Relaxed point defects in Ag2CdGeSe4 (I-42m)

Each is one defect in a periodic cell, named by the atoms that it adds and removes. Nearby atoms may have rearranged, and its site needn't be the most stable one. Unless it was free, the lattice is the bulk crystal's, which may come from another functional.

Se in place of one Cd atom (Ag12Cd5Ge6Se25, charge +2), relaxed in r2SCAN+rVV10:
48
Lattice="2.9279 -8.7837 -6.0629 2.9279 8.7837 -6.0629 8.7837 -2.9279 6.0629" pbc="T T T"
Ag 5.673 2.856 -9.332
Ag 5.932 -2.738 -9.117
Se 7.148 -4.51 -7.556
Se 10.316 -1.329 -7.588
Se 4.507 4.495 -7.594
Se 4.461 -1.381 -7.466
Se 7.025 1.428 -7.528
Cd 8.799 -2.952 -6.107
Ge 5.816 -0.003 -6.056
Ge 11.603 0.002 -6.077
Cd 8.746 2.887 -6.094
Ge 5.89 -5.812 -6.001
Cd 2.907 -3.002 -5.997
Cd 2.964 2.93 -6.05
Se 12.86 -1.423 -4.711
Se 7.237 -1.311 -4.661
Se 4.742 7.189 -4.688
Se 7.231 -7.19 -4.619
Se 10.411 -4.481 -4.594
Se 4.475 1.3 -4.574
Se 10.273 1.319 -4.602
Se 7.255 4.549 -4.595
Se 4.556 -4.519 -4.532
Ag 6.008 -2.918 -3.06
Ag 5.838 2.947 -3.11
Ag 11.628 2.933 -3.111
Ag 8.84 -5.838 -3.031
Ag 8.683 0.054 -2.962
Ag 5.805 -8.604 -2.937
Ag 11.698 -2.902 -2.923
Ag 2.856 0.031 -2.931
Se 4.325 -1.621 -1.535
Se 10.1 -7.463 -1.42
Se 7.466 -4.301 -1.436
Se 10.099 -1.537 -1.441
Se 1.525 1.602 -1.367
Se 7.381 1.643 -1.42
Se 10.114 4.195 -1.406
Ge 3.061 -3.073 -0.159
Ge 8.818 -2.958 0.006
Se 0.373 -0.264 0.007
Cd 5.856 -0.052 -0.004
Ge 8.77 2.877 0.072
Se 7.479 -1.597 1.433
Se 10.149 -4.266 1.473
Se 10.204 1.621 1.506
Ag 8.757 0.055 3.005
Ag 5.967 -2.916 3.091
